Relaxed surfaces of Ti4GeSi7 (I212121)

Miller indices refer to the conventional cell with roughly a = 8.3 Å, b = 8.6 Å, c = 9.7 Å. A slab's termination, or an adsorbate's site, needn't be the most stable one. Unless it was free, the lattice is the bulk crystal's, which may come from another functional.

A (312) slab (8 Ge, 56 Si and 32 Ti atoms), relaxed in r2SCAN with the first 48 atoms held:
96
Lattice="7.6523 0 0 -3.5164 19.3076 0 0 0 22.2982" pbc="T T F"
Si 7.125 0.016 9.702
Si 1.801 1.614 9.733
Ti 4.03 3.22 9.709
Si 6.321 4.828 9.655
Si 0.918 6.405 9.731
Ti 3.171 8.066 9.694
Si 5.409 9.66 9.667
Si 0.04 11.321 9.719
Ti 2.284 12.885 9.7
Si 4.512 14.49 9.678
Si -0.835 16.115 9.73
Ti 1.401 17.708 9.703
Si 1.677 4.069 10.248
Si -0.057 13.779 10.225
Si 4.854 0.88 10.338
Ti 7.114 2.493 10.282
Ge 3.987 5.713 10.298
Ti 6.235 7.316 10.277
Ge 0.825 8.926 10.259
Si 3.148 10.551 10.302
Ti 5.35 12.146 10.274
Si 2.217 15.365 10.28
Ti 4.471 16.977 10.279
Si -0.922 18.582 10.277
Ti 1.02 0.285 12.006
Si 3.248 1.89 11.983
Si 5.553 3.515 12.035
Ti 0.137 5.109 12.008
Si 2.344 6.724 12.008
Si 4.673 8.322 12.038
Ti -0.75 9.928 12.015
Si 1.54 11.536 11.961
Si 3.79 13.113 12.036
Ti -1.609 14.774 12
Si 0.628 16.368 11.972
Si 2.912 18.029 12.024
Si 6.332 1.179 12.531
Si 0.953 2.765 12.585
Ti 3.207 4.378 12.585
Si 5.466 5.983 12.582
Si 0.074 7.588 12.643
Ti 2.333 9.201 12.587
Si 4.549 10.776 12.553
Ge -0.794 12.421 12.603
Ti 1.454 14.024 12.582
Ge 3.697 15.634 12.564
Si -1.632 17.259 12.607
Ti 0.57 18.854 12.579
Si 2.575 2.945 7.442
Si 1.7 7.782 7.427
Si 0.828 12.595 7.424
Si 0.026 17.423 7.402
Ti 0.33 1.391 7.479
Si 4.83 4.633 7.481
Ti -0.565 6.208 7.472
Si 3.946 9.397 7.473
Ti -1.446 11.034 7.471
Si 3.084 14.194 7.476
Ti -2.336 15.818 7.483
Si 2.185 18.946 7.474
Ge 5.583 2.221 7.885
Si 4.71 7.061 7.936
Ge -2.334 18.328 7.851
Ti 3.36 0.611 8.037
Si 0.352 3.866 8.046
Ti 2.463 5.447 8.011
Si -0.573 8.683 7.974
Ti 1.596 10.278 8.021
Si 3.826 11.833 7.991
Ti 0.702 15.078 8.019
Si 2.907 16.612 7.982
Si -1.423 13.495 8.057
Ti 4.785 2.174 14.248
Si 4.278 18.233 14.202
Si 2.533 0.61 14.266
Si 6.944 3.753 14.258
Si 1.653 5.464 14.268
Ti 3.89 7 14.252
Si 6.031 8.578 14.261
Si 0.788 10.265 14.302
Ti 3.017 11.816 14.253
Si 5.119 13.415 14.323
Si -0.084 15.07 14.303
Ti 2.123 16.652 14.272
Ti 0.154 1.402 14.795
Si 4.726 4.69 14.811
Ti -0.71 6.241 14.829
Si 1.53 7.905 14.816
Ti -1.611 11.051 14.823
Ti -2.453 15.899 14.825
Si -0.281 17.527 14.762
Si 3.776 9.484 14.857
Si 0.69 12.731 14.86
Si 2.866 14.304 14.913
Ge 2.43 3.095 15.009
Ge 1.97 19.138 15.028

A (312) slab (8 Ge, 56 Si and 32 Ti atoms), relaxed in r2SCAN with the first 48 atoms held:
96
Lattice="7.6523 0 0 -3.5164 19.3076 0 0 0 22.2982" pbc="T T F"
Ti 0.33 1.391 6.229
Si 2.575 2.945 6.192
Si 4.83 4.633 6.231
Ti -0.565 6.208 6.222
Si 1.7 7.782 6.177
Si 3.946 9.397 6.223
Ti -1.446 11.034 6.221
Si 0.828 12.595 6.174
Si 3.084 14.194 6.226
Ti -2.336 15.818 6.233
Si 0.026 17.423 6.152
Si 2.185 18.946 6.224
Ge 5.583 2.221 6.635
Ge -2.334 18.328 6.601
Si 4.71 7.061 6.686
Si -0.573 8.683 6.724
Si 3.826 11.833 6.741
Si 2.907 16.612 6.732
Ti 3.36 0.611 6.787
Si 0.352 3.866 6.796
Ti 2.463 5.447 6.761
Ti 1.596 10.278 6.771
Si -1.423 13.495 6.807
Ti 0.702 15.078 6.769
Si 6.321 4.828 8.405
Ti 3.171 8.066 8.444
Si 5.409 9.66 8.417
Si 4.512 14.49 8.428
Si 7.125 0.016 8.452
Si 1.801 1.614 8.483
Ti 4.03 3.22 8.459
Si 0.918 6.405 8.481
Si 0.04 11.321 8.469
Ti 2.284 12.885 8.45
Si -0.835 16.115 8.48
Ti 1.401 17.708 8.453
Ti 7.114 2.493 9.032
Si 1.677 4.069 8.998
Ge 3.987 5.713 9.048
Ti 6.235 7.316 9.027
Ge 0.825 8.926 9.009
Ti 5.35 12.146 9.024
Si -0.057 13.779 8.975
Si 2.217 15.365 9.03
Ti 4.471 16.977 9.029
Si -0.922 18.582 9.027
Si 4.854 0.88 9.088
Si 3.148 10.551 9.052
Si 1.559 11.544 10.743
Si 0.654 16.384 10.746
Ti 1.039 0.288 10.8
Si 3.27 1.905 10.77
Si 5.58 3.493 10.826
Ti 0.176 5.112 10.819
Si 2.366 6.731 10.79
Si 4.696 8.299 10.828
Ti -0.712 9.925 10.836
Si 3.821 13.087 10.834
Ti -1.564 14.773 10.823
Si 2.928 18.006 10.815
Si 6.339 1.13 11.314
Si 5.485 5.937 11.341
Si 4.568 10.727 11.32
Ti 1.459 14.033 11.337
Ge 3.712 15.581 11.324
Si 1.025 2.769 11.427
Ti 3.215 4.384 11.379
Ti 2.336 9.211 11.356
Ge -0.749 12.421 11.423
Si -1.587 17.264 11.411
Ti 0.58 18.872 11.362
Si 0.137 7.59 11.473
Ti 4.806 2.164 13.027
Si 6.953 3.737 13.038
Ti 3.92 6.987 13.025
Si 6.04 8.56 13.043
Ti 3.05 11.804 13.027
Ti 2.157 16.644 13.041
Si 4.29 18.22 12.972
Si 2.551 0.609 13.068
Si 1.68 5.472 13.081
Si 0.825 10.268 13.117
Si 5.133 13.4 13.115
Si -0.037 15.073 13.11
Ti 0.163 1.384 13.578
Si 4.741 4.68 13.591
Ti -0.698 6.224 13.607
Si 1.576 7.913 13.622
Si 3.78 9.469 13.629
Ti -1.597 11.03 13.595
Ti -2.431 15.885 13.589
Si -0.243 17.528 13.557
Si 0.737 12.742 13.655
Si 2.871 14.294 13.681
Ge 2.453 3.092 13.812
Ge 1.976 19.125 13.812

A (312) slab (8 Ge, 56 Si and 32 Ti atoms), relaxed in r2SCAN with the first 48 atoms held:
96
Lattice="7.6523 0 0 -3.5164 19.3076 0 0 0 22.2982" pbc="T T F"
Ge 2.43 3.095 6.039
Ge 1.97 19.138 6.02
Si 2.866 14.304 6.135
Si 4.726 4.69 6.237
Ti -0.71 6.241 6.219
Si 1.53 7.905 6.232
Si 3.776 9.484 6.191
Ti -1.611 11.051 6.225
Si 0.69 12.731 6.189
Ti -2.453 15.899 6.223
Ti 0.154 1.402 6.253
Si -0.281 17.527 6.286
Si 0.788 10.265 6.746
Si 5.119 13.415 6.725
Si -0.084 15.07 6.746
Si 2.533 0.61 6.782
Ti 4.785 2.174 6.8
Si 6.944 3.753 6.79
Si 1.653 5.464 6.78
Ti 3.89 7 6.796
Si 6.031 8.578 6.787
Ti 3.017 11.816 6.795
Ti 2.123 16.652 6.776
Si 4.278 18.233 6.847
Si 0.074 7.588 8.405
Ge -0.794 12.421 8.445
Si -1.632 17.259 8.441
Si 6.332 1.179 8.518
Si 0.953 2.765 8.463
Ti 3.207 4.378 8.463
Si 5.466 5.983 8.466
Ti 2.333 9.201 8.461
Si 4.549 10.776 8.495
Ti 1.454 14.024 8.466
Ge 3.697 15.634 8.484
Ti 0.57 18.854 8.469
Ti 1.02 0.285 9.042
Si 5.553 3.515 9.013
Ti 0.137 5.109 9.04
Si 2.344 6.724 9.041
Si 4.673 8.322 9.01
Ti -0.75 9.928 9.034
Si 3.79 13.113 9.012
Ti -1.609 14.774 9.049
Si 2.912 18.029 9.024
Si 3.248 1.89 9.065
Si 1.54 11.536 9.088
Si 0.628 16.368 9.076
Si 4.847 0.881 10.762
Ti 7.068 2.493 10.844
Si 1.657 4.087 10.838
Ge 3.967 5.703 10.777
Ti 6.194 7.316 10.849
Ge 0.795 8.948 10.83
Si 3.125 10.543 10.784
Ti 5.31 12.147 10.842
Si 2.187 15.353 10.804
Si -0.959 18.603 10.83
Si -0.085 13.805 10.857
Ti 4.421 16.978 10.871
Si 1.785 1.653 11.317
Si 0.904 6.452 11.322
Si 0.025 11.376 11.347
Si -0.854 16.17 11.334
Ti 1.392 17.704 11.316
Si 7.092 0.018 11.425
Ti 4.035 3.206 11.38
Ti 3.166 8.059 11.362
Si 5.355 9.665 11.446
Ti 2.276 12.874 11.355
Si 4.448 14.483 11.446
Si 6.255 4.827 11.46
Ti 3.325 0.631 13.031
Si 0.339 3.887 13.025
Ti 1.56 10.287 13.05
Si -1.434 13.512 13.018
Ti 2.432 5.459 13.057
Si -0.588 8.702 13.108
Si 3.78 11.83 13.119
Ti 0.659 15.087 13.051
Si 2.839 16.616 13.127
Si 4.667 7.062 13.171
Ge 5.557 2.226 13.254
Ge -2.346 18.348 13.252
Ti 0.324 1.414 13.595
Si 2.566 2.964 13.632
Si 4.789 4.637 13.625
Ti -0.583 6.23 13.597
Si 1.699 7.797 13.638
Si 3.899 9.39 13.62
Ti -1.464 11.055 13.6
Si 0.834 12.611 13.648
Si 3.032 14.189 13.615
Ti -2.365 15.838 13.581
Si 2.13 18.935 13.608
Si 0.033 17.441 13.652

A (312) slab with O added as an adsorbate (8 Ge, 1 O, 56 Si and 32 Ti atoms), relaxed in r2SCAN with the first 48 atoms held:
97
Lattice="7.6523 0 0 -3.5164 19.3076 0 0 0 22.2982" pbc="T T F"
Ge 2.43 3.095 6.039
Ge 1.97 19.138 6.02
Si 2.866 14.304 6.135
Si 4.726 4.69 6.237
Ti -0.71 6.241 6.219
Si 1.53 7.905 6.232
Si 3.776 9.484 6.191
Ti -1.611 11.051 6.225
Si 0.69 12.731 6.189
Ti -2.453 15.899 6.223
Ti 0.154 1.402 6.253
Si -0.281 17.527 6.286
Si 0.788 10.265 6.746
Si 5.119 13.415 6.725
Si -0.084 15.07 6.746
Si 2.533 0.61 6.782
Ti 4.785 2.174 6.8
Si 6.944 3.753 6.79
Si 1.653 5.464 6.78
Ti 3.89 7 6.796
Si 6.031 8.578 6.787
Ti 3.017 11.816 6.795
Ti 2.123 16.652 6.776
Si 4.278 18.233 6.847
Si 0.074 7.588 8.405
Ge -0.794 12.421 8.445
Si -1.632 17.259 8.441
Si 6.332 1.179 8.518
Si 0.953 2.765 8.463
Ti 3.207 4.378 8.463
Si 5.466 5.983 8.466
Ti 2.333 9.201 8.461
Si 4.549 10.776 8.495
Ti 1.454 14.024 8.466
Ge 3.697 15.634 8.484
Ti 0.57 18.854 8.469
Ti 1.02 0.285 9.042
Si 5.553 3.515 9.013
Ti 0.137 5.109 9.04
Si 2.344 6.724 9.041
Si 4.673 8.322 9.01
Ti -0.75 9.928 9.034
Si 3.79 13.113 9.012
Ti -1.609 14.774 9.049
Si 2.912 18.029 9.024
Si 3.248 1.89 9.065
Si 1.54 11.536 9.088
Si 0.628 16.368 9.076
Si 4.846 0.876 10.759
Ti 7.063 2.487 10.832
Si 1.664 4.067 10.807
Ge 3.953 5.699 10.791
Ti 6.192 7.317 10.845
Ge 0.802 8.952 10.827
Si 3.129 10.542 10.773
Ti 5.31 12.147 10.84
Si 2.186 15.352 10.804
Si -0.96 18.598 10.828
Si -0.088 13.807 10.857
Ti 4.421 16.977 10.87
Si 1.777 1.64 11.323
Si 0.905 6.433 11.29
Si 0.021 11.377 11.342
Si -0.857 16.169 11.334
Ti 1.39 17.702 11.32
Si 7.092 0.017 11.433
Ti 4.031 3.194 11.387
Ti 3.175 8.047 11.4
Si 5.36 9.669 11.438
Ti 2.272 12.87 11.362
Si 4.448 14.481 11.442
Si 6.228 4.817 11.462
Si 0.32 3.831 12.936
Ti 3.333 0.625 13.022
Ti 1.572 10.328 13.039
Si -1.438 13.514 13.01
Ti 0.657 15.092 13.048
Ti 2.387 5.471 13.137
Si -0.619 8.717 13.105
Si 3.787 11.853 13.136
Si 2.842 16.621 13.129
Si 4.752 7.087 13.174
Ge 5.549 2.226 13.288
Ge -2.346 18.347 13.259
Ti 0.322 1.406 13.607
Si 2.564 2.948 13.643
Si 4.787 4.632 13.637
Ti -0.478 6.205 13.61
Si 1.691 7.953 13.558
Ti -1.465 11.062 13.614
Si 3.029 14.198 13.621
Ti -2.365 15.84 13.582
Si 2.138 18.943 13.606
Si 3.921 9.428 13.653
Si 0.829 12.62 13.662
Si 0.034 17.443 13.656
O 1.37 6.593 14.498

A (312) slab with O added as an adsorbate (8 Ge, 1 O, 56 Si and 32 Ti atoms), relaxed in r2SCAN with the first 48 atoms held:
97
Lattice="7.6523 0 0 -3.5164 19.3076 0 0 0 22.2982" pbc="T T F"
Ti 0.33 1.391 6.229
Si 2.575 2.945 6.192
Si 4.83 4.633 6.231
Ti -0.565 6.208 6.222
Si 1.7 7.782 6.177
Si 3.946 9.397 6.223
Ti -1.446 11.034 6.221
Si 0.828 12.595 6.174
Si 3.084 14.194 6.226
Ti -2.336 15.818 6.233
Si 0.026 17.423 6.152
Si 2.185 18.946 6.224
Ge 5.583 2.221 6.635
Ge -2.334 18.328 6.601
Si 4.71 7.061 6.686
Si -0.573 8.683 6.724
Si 3.826 11.833 6.741
Si 2.907 16.612 6.732
Ti 3.36 0.611 6.787
Si 0.352 3.866 6.796
Ti 2.463 5.447 6.761
Ti 1.596 10.278 6.771
Si -1.423 13.495 6.807
Ti 0.702 15.078 6.769
Si 6.321 4.828 8.405
Ti 3.171 8.066 8.444
Si 5.409 9.66 8.417
Si 4.512 14.49 8.428
Si 7.125 0.016 8.452
Si 1.801 1.614 8.483
Ti 4.03 3.22 8.459
Si 0.918 6.405 8.481
Si 0.04 11.321 8.469
Ti 2.284 12.885 8.45
Si -0.835 16.115 8.48
Ti 1.401 17.708 8.453
Ti 7.114 2.493 9.032
Si 1.677 4.069 8.998
Ge 3.987 5.713 9.048
Ti 6.235 7.316 9.027
Ge 0.825 8.926 9.009
Ti 5.35 12.146 9.024
Si -0.057 13.779 8.975
Si 2.217 15.365 9.03
Ti 4.471 16.977 9.029
Si -0.922 18.582 9.027
Si 4.854 0.88 9.088
Si 3.148 10.551 9.052
Si 1.561 11.546 10.733
Si 0.655 16.388 10.748
Ti 1.045 0.293 10.791
Si 3.269 1.908 10.767
Si 5.581 3.5 10.823
Ti 0.175 5.112 10.815
Si 2.367 6.731 10.79
Si 4.701 8.298 10.828
Ti -0.708 9.926 10.838
Si 3.817 13.088 10.837
Ti -1.564 14.774 10.819
Si 2.92 18.025 10.788
Si 6.347 1.142 11.318
Si 5.488 5.94 11.341
Si 4.573 10.726 11.315
Ge 3.713 15.611 11.29
Si 1.028 2.771 11.434
Ti 3.218 4.387 11.383
Ti 2.343 9.214 11.361
Ge -0.745 12.418 11.411
Ti 1.452 14.05 11.381
Si -1.569 17.275 11.419
Ti 0.584 18.883 11.371
Si 0.139 7.591 11.469
Si 4.309 18.273 12.901
Ti 4.798 2.168 13.014
Si 6.957 3.738 13.041
Ti 3.924 6.98 13.022
Si 6.048 8.556 13.034
Ti 3.044 11.765 13.023
Si 2.554 0.604 13.096
Si 1.677 5.468 13.081
Si 0.824 10.24 13.136
Si 5.174 13.38 13.101
Si -0.123 15.05 13.12
Ti 2.197 16.63 13.113
Ti 0.166 1.394 13.591
Si 4.743 4.678 13.595
Ti -0.697 6.221 13.608
Si 1.583 7.902 13.627
Si 3.784 9.459 13.641
Ti -1.591 11.021 13.611
Si 2.871 14.129 13.59
Ti -2.548 15.908 13.617
Si -0.252 17.53 13.581
Si 0.7 12.686 13.689
Ge 2.45 3.083 13.813
Ge 1.98 19.145 13.812
O 3.223 15.52 14.473
